Relaxed structures from a DFT study of these cases:
- tetrakis(dimethylamido)hafnium adsorbed on a full inhibitor layer of aniline (bound by aniline + OH* → C6H6N* + H2O; 2.7 per nm²), less one molecule per cell, on amorphous TiO2 with 4.1 OH per nm²
- the reaction O-H* + Hf(NMe2)4 → O-Hf(NMe2)3* + HNMe2 (Hf(NMe2)4 = tetrakis(dimethylamido)hafnium) at a full inhibitor layer of aniline (bound by aniline + OH* → C6H6N* + H2O; 2.7 per nm²), less one molecule per cell, on amorphous TiO2 with 4.1 OH per nm²
- the reaction [C6H5N]H* + Hf(NMe2)4 → [C6H5N]Hf(NMe2)3* + HNMe2 (Hf(NMe2)4 = tetrakis(dimethylamido)hafnium) at a full inhibitor layer of aniline (bound by aniline + OH* → C6H6N* + H2O; 2.7 per nm²), less one molecule per cell, on amorphous TiO2 with 4.1 OH per nm²
- the reaction [C6H5N]H* + Hf(NMe2)4 → [C6H5N]Hf(NMe2)3* + HNMe2 (Hf(NMe2)4 = tetrakis(dimethylamido)hafnium) at a full inhibitor layer of aniline (bound by aniline + OH* → C6H6N* + H2O; 2.7 per nm²) on amorphous TiO2 with 4.1 OH per nm²
- the reaction O-H* + Hf(NMe2)4 → O-Hf(NMe2)3* + HNMe2 (Hf(NMe2)4 = tetrakis(dimethylamido)hafnium) at a full inhibitor layer of aniline (bound by aniline + OH* → C6H6N* + H2O; 2.7 per nm²) on amorphous TiO2 with 4.1 OH per nm²
- tetrakis(dimethylamido)hafnium adsorbed on a full inhibitor layer of aniline (bound by aniline + OH* → C6H6N* + H2O; 2.7 per nm²) on amorphous TiO2 with 4.1 OH per nm²

They can include metastable forms and reference structures, such as a clean host or a free molecule. Learned potentials proposed many of the starting structures, and made any amorphous part.

A slab (C26H45HfN7O72Ti36), relaxed in r2SCAN+rVV10 with the first 47 atoms held:
187
Lattice="13 0 0 -6.5 11.2583 0 0 0 30" pbc="T T F"
O 7.145 3.862 6
O -3.152 5.491 6.403
O 4.19 3.112 6.476
O 3.922 0.177 6.751
Ti 8.773 4.061 6.781
O -2.293 8.465 6.923
O 9.6 2.466 7.042
Ti 5.65 3.967 7.07
Ti -2.344 6.75 7.475
Ti 3.905 1.723 7.724
O 5.365 5.664 7.66
Ti -2.189 10.043 7.885
O -0.652 6.258 7.987
Ti 9.406 1.253 8.396
O 8.118 4.448 8.43
O 4.618 8.38 8.356
O 4.009 11.092 8.418
O 5.609 2.754 8.466
O 7.615 0.843 8.588
O 2.293 1.978 8.579
O -0.467 9.516 8.633
O -3.709 9.711 8.83
Ti 5.281 6.845 9.042
O 4.681 0.531 9.054
O -3.212 6.684 9.059
O 7.301 7.459 9.077
O 1.489 4.777 9.332
O 6.505 10.214 9.357
Ti 4.756 9.804 9.48
Ti 6.247 1.338 9.596
Ti 8.244 5.801 9.605
Ti 0.101 5.889 9.558
Ti -5.105 9.102 9.731
O 9.809 2.031 9.945
O 3.756 6.204 9.909
Ti 1.299 1.832 10.098
Ti 0.307 9.35 10.187
O 2.165 9.78 10.227
O -0.526 1.768 10.281
O 6.402 5.481 10.282
O 0.693 7.411 10.531
Ti 2.87 4.807 10.566
O -1.097 5.112 10.661
O 4.293 3.589 10.766
O 5.373 8.192 10.752
O -0.17 11.157 10.923
O 1.778 0.325 10.963
O 6.811 2.573 11.076
Ti 10.983 1.414 11.197
O 8.892 5.055 11.165
O 1.804 3.084 11.343
O -1.353 8.972 11.299
O 4.406 10.703 11.272
Ti 5.815 4.229 11.423
O -4.357 8.771 11.428
Ti -2.457 4.958 11.83
Ti 2.672 10.155 11.945
O 10.692 3.064 12.112
O 1.939 5.531 12.09
O 8.829 0.736 12.156
O 4.662 5.596 12.309
Ti 1.537 7.31 12.282
O 3.135 8.152 12.307
Ti -2.806 8.589 12.34
Ti 5.057 7.503 12.36
O -2.417 6.769 12.534
O 0.951 9.366 12.464
Ti 2.155 0.044 12.716
Ti 7.535 1.894 12.718
Ti -0.71 10.45 12.658
O -2.67 10.622 12.727
O 6.806 6.939 12.969
O 11.849 1.187 13.08
Ti 1.802 3.349 13.218
O 6.219 3.858 13.315
O 6.347 0.742 13.496
O 2.107 1.602 13.561
O 5.449 8.902 13.552
O -5.625 10.289 13.553
O -2.254 4.731 13.773
Ti -1.553 2.974 13.871
O 0.172 3.62 13.937
O 0.615 6.943 13.927
Ti 5.475 10.798 13.919
H 0.341 6.019 14.042
Ti 7.304 8.286 14.013
O -1.172 9.188 14.017
O 8.416 2.73 14.073
Ti 4.669 4.976 14.114
O -3.782 8.164 14.07
O 3.532 10.512 14.061
O 3.168 3.996 14.22
Ti -2.909 6.424 14.425
O 4.14 6.714 14.511
H 7.198 0.535 14.994
Ti 7.406 4.23 14.955
O 8.601 5.579 15.074
Ti -0.33 8.241 15.29
O 10.678 2.42 15.424
O 5.845 5.043 15.535
O -1.535 6.786 15.476
O 1.349 9.009 15.546
N 12.537 0.115 15.649
O 7.922 0.456 15.648
O 6.734 7.897 15.697
Ti 2.761 10.116 15.666
H 11.795 0.754 15.946
Ti 4.984 7.418 15.979
Ti 9.031 1.976 16.136
H -4.804 9.867 16.123
C 0.766 0.541 16.174
O 3.99 8.892 16.327
C -4.656 10.92 16.318
H 0.131 2.583 16.427
O 7.693 3.184 16.411
C 0.951 1.884 16.539
H -3.381 8.279 16.536
C 3.087 0.128 16.731
H 2.204 7.079 16.824
H -2.584 10.692 16.808
O 9.828 0.227 16.99
C 3.268 1.47 17.049
C 2.186 2.342 16.971
N -0.845 8.78 17.123
H 2.305 3.39 17.222
H 4.242 1.836 17.356
H -2.367 4.323 17.495
N 4.654 6.442 17.632
C -3.114 8.04 17.557
H -0.028 9.108 17.627
H -1.36 2.885 17.747
C 2.23 6.439 17.701
H 5.439 5.866 17.922
H 0.098 6.328 17.866
H 7.948 7.299 18.017
C -1.806 8.303 17.997
H 6.044 10.009 17.952
H 7.108 0.324 18.053
C 10.783 3.437 18.127
N 9.574 2.591 18.166
C 3.473 6.024 18.215
C 1.047 6.012 18.287
H 3.899 9.118 18.254
C -4.063 7.504 18.411
H 8.415 4.34 18.482
H 6.067 8.471 18.837
H 7.594 2.832 18.897
C 8.554 3.343 18.914
C 5.756 9.519 18.883
Hf 9.957 0.547 18.972
H 0.179 0.924 19
C 6.935 0.231 19.13
H -1.978 3.785 19.139
N 4.292 9.608 19.063
C 3.474 5.164 19.328
C -1.511 8.047 19.349
H -0.154 10.58 19.302
H 6.307 1.079 19.441
C 1.061 5.179 19.402
H 4.425 4.82 19.725
C -3.753 7.241 19.743
H -0.502 8.223 19.709
H 6.254 9.999 19.722
N 8.187 0.199 19.875
H 0.145 2.414 19.934
C 2.285 4.755 19.911
H 0.131 4.866 19.859
C -0.124 1.349 19.958
H 8.875 3.47 19.957
N 11.459 1.168 20.198
C -2.471 7.528 20.205
H 4.295 7.881 20.3
H 2.795 8.831 20.327
C 3.882 8.894 20.284
H 8.502 6.825 20.412
H 0.485 0.875 20.743
H 2.316 4.09 20.768
H -2.21 7.333 21.239
H 4.247 9.439 21.157
C 7.943 0.005 21.29
C 11.053 1.823 21.429
H -1.651 2.882 21.438
H 0.85 10.355 21.463
H 9.965 1.796 21.559
H 7.383 0.847 21.724
H 2.377 11.155 21.844
H 11.503 1.349 22.314

A slab (C24H38HfN6O72Ti36), relaxed in r2SCAN+rVV10 with the first 47 atoms held:
177
Lattice="13 0 0 -6.5 11.2583 0 0 0 30" pbc="T T F"
O 7.145 3.862 6
O -3.152 5.491 6.403
O 4.19 3.112 6.476
O 3.922 0.177 6.751
Ti 8.773 4.061 6.781
O -2.293 8.465 6.923
O 9.6 2.466 7.042
Ti 5.65 3.967 7.07
Ti -2.344 6.75 7.475
Ti 3.905 1.723 7.724
O 5.365 5.664 7.66
Ti -2.189 10.043 7.885
O -0.652 6.258 7.987
Ti 9.406 1.253 8.396
O 8.118 4.448 8.43
O 4.618 8.38 8.356
O 4.009 11.092 8.418
O 5.609 2.754 8.466
O 7.615 0.843 8.588
O 2.293 1.978 8.579
O -0.467 9.516 8.633
O -3.709 9.711 8.83
Ti 5.281 6.845 9.042
O 4.681 0.531 9.054
O -3.212 6.684 9.059
O 7.301 7.459 9.077
O 1.489 4.777 9.332
O 6.505 10.214 9.357
Ti 4.756 9.804 9.48
Ti 6.247 1.338 9.596
Ti 8.244 5.801 9.605
Ti 0.101 5.889 9.558
Ti -5.105 9.102 9.731
O 9.809 2.031 9.945
O 3.756 6.204 9.909
Ti 1.299 1.832 10.098
Ti 0.307 9.35 10.187
O 2.165 9.78 10.227
O -0.526 1.768 10.281
O 6.402 5.481 10.282
O 0.693 7.411 10.531
Ti 2.87 4.807 10.566
O -1.097 5.112 10.661
O 4.293 3.589 10.766
O 5.373 8.192 10.752
O -0.17 11.157 10.923
O 1.778 0.325 10.963
O 6.793 2.579 11.054
Ti 10.989 1.417 11.199
O 8.891 5.045 11.158
O 1.805 3.086 11.334
O -1.346 8.97 11.338
O 4.401 10.706 11.29
Ti 5.813 4.253 11.438
O -4.391 8.718 11.412
Ti -2.46 4.942 11.825
Ti 2.658 10.159 11.952
O 10.686 3.054 12.125
O 1.966 5.525 12.099
O 8.776 0.731 12.156
Ti 1.54 7.31 12.283
Ti -2.859 8.563 12.312
O 4.704 5.597 12.375
Ti 5.074 7.497 12.367
O 3.146 8.14 12.351
O -2.424 6.76 12.524
O 0.954 9.352 12.46
Ti 2.148 0.061 12.719
Ti 7.452 1.875 12.68
Ti -0.74 10.405 12.672
O -2.707 10.558 12.742
O 6.838 6.982 12.941
O 11.895 1.2 13.071
Ti 1.849 3.381 13.207
O 6.361 3.873 13.29
O 6.246 0.783 13.441
O -5.659 10.281 13.477
O 2.116 1.623 13.551
O 5.421 8.861 13.64
O -2.26 4.727 13.768
Ti -1.47 2.983 13.861
O 0.231 3.696 13.922
O 0.571 6.926 13.887
Ti 5.455 10.788 13.907
H 0.309 5.995 13.991
O -3.752 8.191 14.049
Ti 7.322 8.311 14.006
O 8.396 2.598 14.138
O -1.07 9.313 14.15
O 3.516 10.534 14.06
O 3.242 3.989 14.196
Ti 4.758 4.934 14.204
Ti -2.917 6.414 14.407
O 4.302 6.635 14.695
H 7.09 0.399 14.949
Ti 7.494 4.156 15.03
O 8.526 5.621 15.008
Ti -0.292 8.207 15.338
O 10.777 2.457 15.396
O -1.567 6.795 15.463
N 12.556 0.019 15.634
O 7.829 0.365 15.585
O 1.427 8.875 15.564
O 5.874 4.624 15.654
O 6.827 7.934 15.714
Ti 2.726 10.11 15.671
Ti 9.056 1.884 15.836
Ti 5.058 7.634 16.047
H -4.676 9.908 15.975
C 0.778 0.517 16.12
H 11.767 0.484 16.09
C -4.586 10.964 16.188
O 4.024 9.063 16.414
C 0.892 1.856 16.518
H 0.018 2.495 16.481
O 8.138 3.219 16.542
C 3.143 0.232 16.57
H -3.309 8.364 16.581
H -2.489 10.84 16.607
O 9.823 0.38 16.847
C 3.254 1.574 16.916
C 2.118 2.377 16.907
H 2.381 7.173 17.048
H 4.213 1.993 17.201
H 2.187 3.422 17.189
N -0.746 8.679 17.186
N 4.906 6.57 17.636
C -3.067 8.103 17.603
H 0.089 8.945 17.698
H -2.418 4.196 17.841
H 5.75 6.071 17.902
C 2.493 6.455 17.854
H 0.382 6.243 18.143
H 7.935 7.532 18.066
C -1.746 8.262 18.051
H -1.169 2.994 18.217
H 6.664 9.77 18.243
C 3.782 6.057 18.256
C 1.368 5.93 18.474
C -4.058 7.642 18.454
C -2.035 3.528 18.625
H 4.988 9.423 18.687
Hf 10.287 0.624 18.813
H 7.508 0.732 18.829
H 8.325 3.932 18.895
C 5.905 9.926 19.023
H 1.199 0.631 19.059
N 9.941 2.596 19.081
H 0.456 10.344 19.123
N 12.169 0.085 19.261
C 3.892 5.111 19.29
C -1.472 7.976 19.401
H -1.681 4.156 19.453
C 1.49 5.008 19.509
C 1.06 11.159 19.544
H 4.879 4.784 19.601
C 0.354 0.761 19.746
C 8.815 3.307 19.654
C -3.771 7.345 19.782
H -0.458 8.091 19.771
N 2.434 10.753 19.782
H 0.17 1.832 19.855
C 2.76 4.6 19.906
H 6.246 9.416 19.935
H 0.609 4.607 19.993
H 8.08 2.611 20.06
H 2.053 8.7 20.116
C -2.472 7.525 20.249
H 8.45 6.989 20.447
H 7.061 0.23 20.467
H 9.149 3.965 20.466
C 2.531 9.563 20.601
H 0.655 0.366 20.726
H 2.872 3.871 20.7
H 3.576 9.307 20.781
H -2.232 7.306 21.284
H 2.045 9.709 21.575

A slab (C18H21N3O72Ti36), relaxed in r2SCAN+rVV10 with the first 47 atoms held:
150
Lattice="13 0 0 -6.5 11.2583 0 0 0 30" pbc="T T F"
O 7.145 3.862 6
O -3.152 5.491 6.403
O 4.19 3.112 6.476
O 3.922 0.177 6.751
Ti 8.773 4.061 6.781
O -2.293 8.465 6.923
O 9.6 2.466 7.042
Ti 5.65 3.967 7.07
Ti -2.344 6.75 7.475
Ti 3.905 1.723 7.724
O 5.365 5.664 7.66
Ti -2.189 10.043 7.885
O -0.652 6.258 7.987
Ti 9.406 1.253 8.396
O 8.118 4.448 8.43
O 4.618 8.38 8.356
O 4.009 11.092 8.418
O 5.609 2.754 8.466
O 7.615 0.843 8.588
O 2.293 1.978 8.579
O -0.467 9.516 8.633
O -3.709 9.711 8.83
Ti 5.281 6.845 9.042
O 4.681 0.531 9.054
O -3.212 6.684 9.059
O 7.301 7.459 9.077
O 1.489 4.777 9.332
O 6.505 10.214 9.357
Ti 4.756 9.804 9.48
Ti 6.247 1.338 9.596
Ti 8.244 5.801 9.605
Ti 0.101 5.889 9.558
Ti -5.105 9.102 9.731
O 9.809 2.031 9.945
O 3.756 6.204 9.909
Ti 1.299 1.832 10.098
Ti 0.307 9.35 10.187
O 2.165 9.78 10.227
O -0.526 1.768 10.281
O 6.402 5.481 10.282
O 0.693 7.411 10.531
Ti 2.87 4.807 10.566
O -1.097 5.112 10.661
O 4.293 3.589 10.766
O 5.373 8.192 10.752
O -0.17 11.157 10.923
O 1.778 0.325 10.963
O 6.789 2.566 11.067
Ti 10.99 1.425 11.201
O 8.899 5.035 11.155
O -1.399 8.992 11.249
O 1.807 3.087 11.334
O 4.382 10.73 11.276
Ti 5.81 4.251 11.435
O -4.381 8.774 11.425
Ti -2.456 4.957 11.836
Ti 2.663 10.137 11.963
O 10.701 3.053 12.147
O 1.967 5.524 12.098
O 8.759 0.723 12.173
O 4.696 5.597 12.345
Ti 1.512 7.298 12.294
O 3.122 8.146 12.349
Ti -2.828 8.585 12.333
Ti 5.063 7.517 12.371
O 0.92 9.36 12.431
O -2.457 6.771 12.521
Ti -0.761 10.436 12.6
Ti 2.125 0.059 12.729
Ti 7.445 1.854 12.688
O -2.701 10.63 12.729
O 6.798 6.988 12.998
O 11.935 1.182 13.129
Ti 1.855 3.38 13.203
O 6.314 3.868 13.307
O 6.234 0.748 13.462
O 5.437 8.949 13.542
O 2.103 1.63 13.569
O -5.601 10.309 13.614
O -2.217 4.763 13.783
Ti -1.471 3.01 13.878
O 0.245 3.702 13.938
O 0.501 6.877 13.851
O -1.233 9.092 13.887
H 0.25 5.943 13.951
Ti 5.424 10.805 13.98
O 8.382 2.632 14.112
O -3.813 8.176 14.069
Ti 7.284 8.322 14.073
O 3.487 10.49 14.053
O 3.25 3.978 14.208
Ti 4.749 4.944 14.158
Ti -2.934 6.449 14.429
O 4.244 6.671 14.595
H 7.067 0.372 14.978
Ti 7.472 4.18 15.045
O 8.539 5.608 15.017
Ti -0.398 8.289 15.248
O 1.38 8.851 15.339
O 10.762 2.455 15.388
O 7.865 0.352 15.535
O 5.876 4.782 15.63
O -1.658 6.884 15.562
H 0.42 2.196 15.722
Ti 2.673 10.037 15.658
Ti 9.034 1.884 15.79
O 6.683 7.911 15.753
N 5.91 10.984 15.828
Ti 4.945 7.442 16.097
H 2.286 6.541 16.224
H 5.589 10.104 16.24
C 0.914 1.548 16.43
O 3.99 8.954 16.369
O 8.109 3.203 16.526
C 0.482 0.228 16.576
H -1.796 9.845 16.644
N -0.866 9.439 16.732
O 9.833 0.38 16.792
H 10.808 0.403 16.791
H 0.072 5.713 16.923
H 2.263 3.074 17.078
C 1.95 2.044 17.204
C 2.174 6.051 17.187
C -5.38 10.668 17.521
C 0.928 5.583 17.578
N 4.535 6.367 17.636
H 7.303 9.637 17.631
H 5.136 0.571 17.749
C -0.121 10.078 17.704
C 3.297 5.88 18.018
H 1.299 8.468 17.952
C 6.02 0.097 18.162
C 2.566 1.235 18.152
H 5.294 5.977 18.185
C 1.043 9.485 18.227
C -4.348 11.173 18.3
H 3.352 1.636 18.78
C 0.762 4.93 18.796
H -3.87 10.532 19.033
C 6.806 0.764 19.086
H -0.212 4.563 19.093
C 3.122 5.194 19.232
C 1.82 10.165 19.158
H 6.521 1.761 19.404
H 2.712 9.686 19.545
C 7.965 0.177 19.59
C 1.871 4.731 19.611
H 3.98 5.04 19.878
H 8.58 0.706 20.307
H 1.763 4.205 20.552

A slab (C26H45HfN7O72Ti36), relaxed in r2SCAN+rVV10 with the first 47 atoms held:
187
Lattice="13 0 0 -6.5 11.2583 0 0 0 30" pbc="T T F"
O 7.145 3.862 6
O -3.152 5.491 6.403
O 4.19 3.112 6.476
O 3.922 0.177 6.751
Ti 8.773 4.061 6.781
O -2.293 8.465 6.923
O 9.6 2.466 7.042
Ti 5.65 3.967 7.07
Ti -2.344 6.75 7.475
Ti 3.905 1.723 7.724
O 5.365 5.664 7.66
Ti -2.189 10.043 7.885
O -0.652 6.258 7.987
Ti 9.406 1.253 8.396
O 8.118 4.448 8.43
O 4.618 8.38 8.356
O 4.009 11.092 8.418
O 5.609 2.754 8.466
O 7.615 0.843 8.588
O 2.293 1.978 8.579
O -0.467 9.516 8.633
O -3.709 9.711 8.83
Ti 5.281 6.845 9.042
O 4.681 0.531 9.054
O -3.212 6.684 9.059
O 7.301 7.459 9.077
O 1.489 4.777 9.332
O 6.505 10.214 9.357
Ti 4.756 9.804 9.48
Ti 6.247 1.338 9.596
Ti 8.244 5.801 9.605
Ti 0.101 5.889 9.558
Ti -5.105 9.102 9.731
O 9.809 2.031 9.945
O 3.756 6.204 9.909
Ti 1.299 1.832 10.098
Ti 0.307 9.35 10.187
O 2.165 9.78 10.227
O -0.526 1.768 10.281
O 6.402 5.481 10.282
O 0.693 7.411 10.531
Ti 2.87 4.807 10.566
O -1.097 5.112 10.661
O 4.293 3.589 10.766
O 5.373 8.192 10.752
O -0.17 11.157 10.923
O 1.778 0.325 10.963
O 6.795 2.592 11.039
O 8.892 5.017 11.146
Ti 10.986 1.408 11.19
O 1.811 3.086 11.326
O 4.404 10.709 11.289
Ti 5.811 4.258 11.442
O -4.424 8.708 11.417
O -1.34 8.964 11.387
Ti -2.464 4.924 11.82
Ti 2.658 10.156 11.972
O 10.71 3.032 12.131
O 1.975 5.502 12.114
O 8.793 0.735 12.151
Ti 1.541 7.313 12.299
Ti -2.888 8.554 12.298
O 4.722 5.61 12.408
Ti 5.089 7.516 12.366
O 3.159 8.126 12.369
O -2.454 6.746 12.507
O 0.964 9.347 12.452
Ti 2.163 0.094 12.725
Ti 7.459 1.881 12.657
Ti -0.73 10.39 12.702
O -2.71 10.531 12.783
O 6.849 7.013 12.972
O 11.947 1.185 13.106
Ti 1.861 3.442 13.185
O 6.373 3.868 13.284
O 6.257 0.806 13.425
O -5.58 10.326 13.546
O 2.148 1.671 13.561
O 5.457 8.926 13.571
O -2.288 4.703 13.765
Ti -1.466 2.99 13.871
O 0.241 3.707 13.911
O 0.597 6.996 13.892
Ti 5.404 10.806 13.933
H 0.267 6.089 14.004
Ti 7.346 8.364 14.008
O 3.466 10.464 14.05
O 8.405 2.589 14.126
O -3.722 8.208 14.053
O 3.24 4.01 14.232
Ti 4.781 4.926 14.225
O -0.937 9.501 14.296
Ti -2.911 6.417 14.395
H 7.19 0.358 14.85
O 4.352 6.603 14.808
Ti 7.526 4.15 15.026
O 8.508 5.637 14.988
H 4.261 1.752 15.169
O 10.795 2.393 15.385
O -1.501 6.765 15.352
H 0.747 1.996 15.458
Ti -0.341 8.274 15.522
H 2.651 0.046 15.629
O 7.868 0.331 15.552
O 5.899 4.576 15.664
O 6.841 8.035 15.729
O 1.469 8.839 15.667
Ti 2.738 10.039 15.72
H -1.481 10.836 15.699
Ti 9.076 1.868 15.806
N 5.837 11.026 15.751
C 4.709 1.543 16.145
H 5.753 1.848 16.145
Ti 5.147 7.544 16.171
H 5.454 10.165 16.159
O 4.111 9.003 16.438
N 4.61 0.109 16.469
C 0.562 1.727 16.487
O 8.228 3.227 16.526
C -3.31 10.976 16.523
H -3.391 9.893 16.608
C -0.132 0.545 16.76
H 4.189 2.118 16.911
H -3.634 7.841 16.871
O 9.692 0.365 16.966
H 2.778 6.07 17.242
N -1.084 8.661 17.177
H 1.606 3.411 17.282
H 2.717 0.206 17.379
H 10.564 0.422 17.384
C 1.054 2.507 17.516
C -3.073 7.285 17.616
H 8.338 5.89 17.935
N 5.281 6.672 17.869
C -1.745 7.657 17.906
C 12.703 0.152 18.102
H 1.399 8.586 18.098
H 7.066 1.752 18.18
H 5.879 3.068 18.239
C 9.338 6.191 18.232
C 3.03 5.902 18.287
H 6.217 6.666 18.266
H 5.702 10.471 18.327
Hf -1.087 10.543 18.543
C 4.333 6.166 18.737
H 2.738 9.593 18.683
C 0.866 2.13 18.845
C 6.292 2.214 18.798
H 1.07 5.225 18.801
C -1.075 6.925 18.9
C 1.746 9.187 18.936
H -4.156 9.969 18.908
C 0.194 0.948 19.129
N 5.287 1.245 19.177
C 2.07 5.424 19.166
C -2.97 5.452 19.185
H -0.066 7.215 19.166
N 0.81 10.247 19.255
H 3.799 2.707 19.545
C -1.678 5.841 19.524
H 1.263 2.743 19.643
H 9.572 4.586 19.649
H 6.796 2.631 19.686
H 1.902 8.513 19.793
C -3.762 9.636 19.87
H 8.801 0.284 20.021
C 4.302 1.86 20.039
H -4.032 8.576 19.984
N -2.333 9.823 19.961
C 4.642 5.913 20.082
H 0.058 0.631 20.157
H 3.544 1.135 20.338
H -1.123 5.286 20.273
C 1.369 11.045 20.335
H 5.651 6.102 20.436
C 2.379 5.196 20.504
H 7.165 0.546 20.669
H -4.289 10.201 20.655
H 4.767 2.27 20.951
C 3.674 5.439 20.952
H 1.623 4.828 21.187
C -1.841 9.351 21.242
H 1.622 10.408 21.197
H -0.763 9.497 21.323
H -2.048 8.278 21.369
H 3.934 5.254 21.987
H -2.324 9.885 22.074

A slab (C24H38HfN6O72Ti36), relaxed in r2SCAN+rVV10 with the first 47 atoms held:
177
Lattice="13 0 0 -6.5 11.2583 0 0 0 30" pbc="T T F"
O 7.145 3.862 6
O -3.152 5.491 6.403
O 4.19 3.112 6.476
O 3.922 0.177 6.751
Ti 8.773 4.061 6.781
O -2.293 8.465 6.923
O 9.6 2.466 7.042
Ti 5.65 3.967 7.07
Ti -2.344 6.75 7.475
Ti 3.905 1.723 7.724
O 5.365 5.664 7.66
Ti -2.189 10.043 7.885
O -0.652 6.258 7.987
Ti 9.406 1.253 8.396
O 8.118 4.448 8.43
O 4.618 8.38 8.356
O 4.009 11.092 8.418
O 5.609 2.754 8.466
O 7.615 0.843 8.588
O 2.293 1.978 8.579
O -0.467 9.516 8.633
O -3.709 9.711 8.83
Ti 5.281 6.845 9.042
O 4.681 0.531 9.054
O -3.212 6.684 9.059
O 7.301 7.459 9.077
O 1.489 4.777 9.332
O 6.505 10.214 9.357
Ti 4.756 9.804 9.48
Ti 6.247 1.338 9.596
Ti 8.244 5.801 9.605
Ti 0.101 5.889 9.558
Ti -5.105 9.102 9.731
O 9.809 2.031 9.945
O 3.756 6.204 9.909
Ti 1.299 1.832 10.098
Ti 0.307 9.35 10.187
O 2.165 9.78 10.227
O -0.526 1.768 10.281
O 6.402 5.481 10.282
O 0.693 7.411 10.531
Ti 2.87 4.807 10.566
O -1.097 5.112 10.661
O 4.293 3.589 10.766
O 5.373 8.192 10.752
O -0.17 11.157 10.923
O 1.778 0.325 10.963
O 6.795 2.582 11.057
Ti 10.987 1.423 11.2
O 8.903 5.045 11.16
O 1.806 3.086 11.334
O -1.366 8.978 11.32
O 4.4 10.72 11.288
Ti 5.809 4.252 11.435
O -4.391 8.716 11.412
Ti -2.451 4.95 11.838
Ti 2.664 10.137 11.965
O 10.715 3.051 12.148
O 1.958 5.513 12.109
O 8.799 0.734 12.155
O 4.685 5.595 12.345
Ti 1.515 7.305 12.305
O 3.131 8.133 12.337
Ti -2.863 8.575 12.326
Ti 5.06 7.511 12.363
O 0.949 9.35 12.448
O -2.419 6.769 12.534
Ti 2.14 0.077 12.729
Ti 7.469 1.851 12.659
Ti -0.747 10.394 12.658
O -2.717 10.58 12.737
O 6.804 6.982 12.985
O 11.941 1.188 13.127
Ti 1.86 3.407 13.2
O 6.306 3.884 13.313
O 6.277 0.757 13.44
O 5.439 8.935 13.534
O 2.138 1.651 13.572
O -5.59 10.304 13.569
O -2.225 4.743 13.781
Ti -1.458 3.003 13.891
O 0.57 6.957 13.913
Ti 5.415 10.795 13.932
O 0.259 3.685 13.963
H 0.302 6.031 14.029
Ti 7.296 8.32 14.044
O 3.45 10.463 14.047
O 8.378 2.638 14.105
O -3.78 8.18 14.059
O -1.112 9.268 14.078
O 3.247 3.988 14.232
Ti 4.745 4.955 14.157
Ti -2.905 6.44 14.422
O 4.223 6.677 14.598
H 7.112 0.408 14.916
Ti 7.467 4.21 15.027
O 8.545 5.623 14.989
O 10.767 2.456 15.402
Ti -0.404 8.295 15.439
H 1.018 1.749 15.522
O -1.58 6.798 15.518
O 7.84 0.375 15.57
O 5.888 4.852 15.625
O 1.342 8.937 15.629
H 4.854 0.453 15.714
H 5.532 2.087 15.687
O 6.686 7.914 15.713
Ti 2.702 10.078 15.701
Ti 9.025 1.923 15.778
N 5.838 10.946 15.76
Ti 4.967 7.436 16.085
H 5.393 10.102 16.141
H 2.384 6.33 16.227
C 4.922 1.387 16.283
H 3.911 1.816 16.332
O 4.014 8.959 16.38
C 0.802 1.468 16.543
O 8.12 3.247 16.517
C -0.043 0.379 16.786
O 9.777 0.421 16.837
H -3.695 9.732 16.756
H 0.161 5.63 17.026
N -1.134 8.979 17.036
H 10.7 0.515 17.108
C 2.257 6.023 17.26
H 2.024 2.998 17.399
C -3.547 8.938 17.482
N 5.473 1.161 17.6
C 1.379 2.15 17.601
C 1.004 5.634 17.711
N 4.609 6.422 17.68
C -2.253 8.454 17.713
H 6.036 3.16 18.021
H 7.388 8.816 18.005
C 3.367 6.005 18.126
C 6.213 11.25 18.118
C -4.625 8.415 18.188
Hf -0.408 10.58 18.201
H 5.375 6.098 18.261
H 5.568 10.398 18.314
C 5.416 2.35 18.429
H 4.385 2.728 18.507
C -2.081 7.432 18.662
H 1.507 8.25 18.7
H 3.112 8.974 18.804
C 1.133 1.764 18.917
H -1.078 7.07 18.85
N 1.498 10.35 18.876
C 0.82 5.22 19.027
C 8.553 7.396 19.113
H 3.459 0.223 19.216
C 0.302 0.679 19.168
C 2.079 9.053 19.173
H 9.747 0.192 19.345
H 8.253 1.131 19.324
C -3.164 6.907 19.346
H 5.766 2.124 19.44
H -0.157 4.899 19.368
C 3.173 5.564 19.444
C 8.676 0.156 19.586
H 1.596 2.303 19.733
H 7.707 6.998 19.663
C 1.914 5.184 19.885
N -1.339 10.518 19.993
H 4.02 5.539 20.122
H -3.005 6.116 20.071
C -2.716 10.955 20.116
H 0.113 0.358 20.186
H 2.104 8.858 20.256
H -3.397 10.106 20.267
H 8.586 0.025 20.675
H 1.788 4.856 20.911
H 3.662 0.383 20.97
H 0.141 9.51 21.088
C -0.904 9.81 21.176
H -1.505 8.902 21.342
H -1.003 10.436 22.075
